Relaxed point defects in Pt5TiAl (P4/mmm)

Each is one defect in a periodic cell, named by the atoms that it adds and removes. Nearby atoms may have rearranged, and its site needn't be the most stable one. Unless it was free, the lattice is the bulk crystal's, which may come from another functional.

One Ti vacancy (Al8Pt40Ti7), relaxed in r2SCAN:
55
Lattice="0 -7.8749 7.0223 -7.8749 0 7.0223 -15.7498 -15.7498 14.0446" pbc="T T T"
Pt -1.973 -3.942 5.06
Pt -3.942 -1.973 5.06
Ti -5.906 -5.906 7.022
Pt -7.87 -9.839 8.985
Pt -3.942 -9.839 8.985
Pt -9.839 -7.87 8.985
Pt -5.906 -7.868 8.955
Pt -7.868 -5.906 8.955
Pt -9.839 -3.942 8.985
Al -7.855 -7.855 10.548
Pt -9.839 -11.817 12.082
Pt -5.906 -11.82 12.112
Pt -11.817 -9.839 12.082
Pt -7.87 -9.848 12.082
Pt -9.848 -7.87 12.082
Pt -5.906 -7.863 12.129
Pt -11.82 -5.906 12.112
Pt -7.863 -5.906 12.129
Ti -9.873 -13.781 14.045
Pt -11.795 -11.795 14.045
Pt -7.889 -11.798 14.045
Ti -13.781 -9.873 14.045
Ti -9.844 -9.844 14.045
Pt -11.798 -7.889 14.045
Pt -7.893 -7.893 14.045
Pt -15.745 -17.723 16.007
Pt -11.817 -17.723 16.007
Pt -17.723 -15.745 16.007
Pt -13.781 -15.738 15.96
Pt -15.738 -13.781 15.96
Pt -11.824 -13.781 15.96
Pt -17.723 -11.817 16.007
Pt -13.781 -11.824 15.96
Al -15.73 -15.73 17.541
Al -11.833 -15.73 17.541
Al -15.73 -11.833 17.541
Al -11.833 -11.833 17.541
Pt -15.745 -17.714 19.104
Pt -17.714 -15.745 19.104
Pt -13.781 -15.743 19.134
Pt -15.743 -13.781 19.134
Pt -13.781 -19.699 19.151
Pt -19.699 -13.781 19.151
Ti -17.689 -21.656 21.067
Pt -19.673 -19.673 21.067
Pt -15.767 -19.669 21.067
Ti -21.656 -17.689 21.067
Ti -17.718 -17.718 21.067
Pt -19.669 -15.767 21.067
Pt -15.764 -15.764 21.067
Pt -19.694 -21.656 22.999
Pt -21.656 -19.694 22.999
Al -19.707 -23.604 24.593
Al -23.604 -19.707 24.593
Al -19.707 -19.707 24.593

One Pt vacancy (Al8Pt39Ti8), relaxed in r2SCAN:
55
Lattice="0 -7.8749 7.0223 -7.8749 0 7.0223 -15.7498 -15.7498 14.0446" pbc="T T T"
Al -3.937 -3.937 3.511
Al 0 -3.937 3.511
Al -3.937 0 3.511
Pt -1.964 -3.945 5.076
Pt -3.945 -1.964 5.076
Pt -7.875 -7.875 7.022
Pt -3.93 -7.875 7.022
Ti -5.903 -5.903 7.022
Ti -1.953 -5.922 7.022
Pt -7.875 -3.93 7.022
Pt -3.937 -3.937 7.022
Ti -5.922 -1.953 7.022
Pt -7.875 -9.842 8.959
Pt -3.93 -9.839 8.968
Pt -9.842 -7.875 8.959
Pt -5.908 -7.875 8.959
Pt -7.875 -5.908 8.959
Pt -9.839 -3.93 8.968
Al -11.812 -11.812 10.533
Al -7.875 -11.812 10.533
Al -11.812 -7.875 10.533
Al -7.875 -7.875 10.547
Pt -9.839 -11.805 12.099
Pt -5.911 -11.805 12.099
Pt -11.805 -9.839 12.099
Pt -11.805 -5.911 12.099
Pt -7.875 -9.812 12.16
Pt -9.812 -7.875 12.16
Pt -5.937 -7.875 12.16
Pt -7.875 -5.937 12.16
Pt -11.82 -15.75 14.045
Ti -13.796 -13.796 14.045
Ti -9.846 -13.778 14.045
Pt -15.75 -11.82 14.045
Pt -11.812 -11.812 14.045
Ti -13.778 -9.846 14.045
Ti -9.828 -9.828 14.045
Pt -15.75 -17.687 15.929
Pt -17.687 -15.75 15.929
Pt -13.812 -15.75 15.929
Pt -15.75 -13.812 15.929
Pt -11.819 -17.714 15.991
Pt -11.819 -13.786 15.991
Pt -17.714 -11.819 15.991
Pt -13.786 -11.819 15.991
Al -15.75 -15.75 17.542
Pt -13.786 -19.694 19.121
Pt -15.75 -17.716 19.13
Pt -17.716 -15.75 19.13
Pt -13.783 -15.75 19.13
Pt -19.694 -13.786 19.121
Pt -15.75 -13.783 19.13
Ti -17.721 -17.721 21.067
Pt -19.68 -21.66 23.013
Pt -21.66 -19.68 23.013

One Al vacancy (Al7Pt40Ti8), relaxed in r2SCAN:
55
Lattice="0 -7.8749 7.0223 -7.8749 0 7.0223 -15.7498 -15.7498 14.0446" pbc="T T T"
Al -3.937 -3.937 3.511
Pt -1.966 -3.935 5.077
Pt -3.935 -1.966 5.077
Pt -3.937 -7.875 7.022
Ti -5.919 -5.919 6.982
Pt -7.875 -3.937 7.022
Pt -3.937 -3.937 7.022
Pt -7.875 -9.845 8.961
Pt -3.935 -9.841 8.967
Pt -9.845 -7.875 8.961
Pt -5.905 -7.875 8.961
Pt -7.875 -5.905 8.961
Pt -9.841 -3.935 8.967
Al -11.812 -11.812 10.533
Al -7.875 -7.875 10.533
Pt -9.841 -11.815 12.099
Pt -5.908 -11.815 12.099
Pt -11.815 -9.841 12.099
Pt -7.875 -9.845 12.106
Pt -9.845 -7.875 12.106
Pt -5.905 -7.875 12.106
Pt -11.815 -5.908 12.099
Pt -7.875 -5.905 12.106
Pt -11.812 -15.75 14.045
Ti -9.831 -13.794 14.004
Pt -15.75 -11.812 14.045
Pt -11.812 -11.812 14.045
Ti -13.794 -9.831 14.004
Pt -15.75 -15.75 14.061
Ti -13.794 -13.794 14.085
Ti -9.831 -9.831 14.085
Pt -15.75 -17.675 16.037
Pt -11.815 -17.716 15.99
Pt -17.675 -15.75 16.037
Pt -13.825 -15.75 16.037
Pt -15.75 -13.825 16.037
Pt -11.815 -13.783 15.99
Pt -17.716 -11.815 15.99
Pt -13.783 -11.815 15.99
Al -15.75 -19.675 17.556
Al -19.675 -15.75 17.556
Al -11.825 -15.75 17.556
Al -15.75 -11.825 17.556
Pt -13.783 -19.684 19.122
Pt -15.75 -17.675 19.075
Pt -17.675 -15.75 19.075
Pt -13.825 -15.75 19.075
Pt -19.684 -13.783 19.122
Pt -15.75 -13.825 19.075
Ti -17.706 -17.706 21.026
Ti -17.706 -21.668 21.107
Ti -21.668 -17.706 21.107
Pt -15.75 -15.75 21.051
Pt -19.684 -21.658 23.012
Pt -21.658 -19.684 23.012
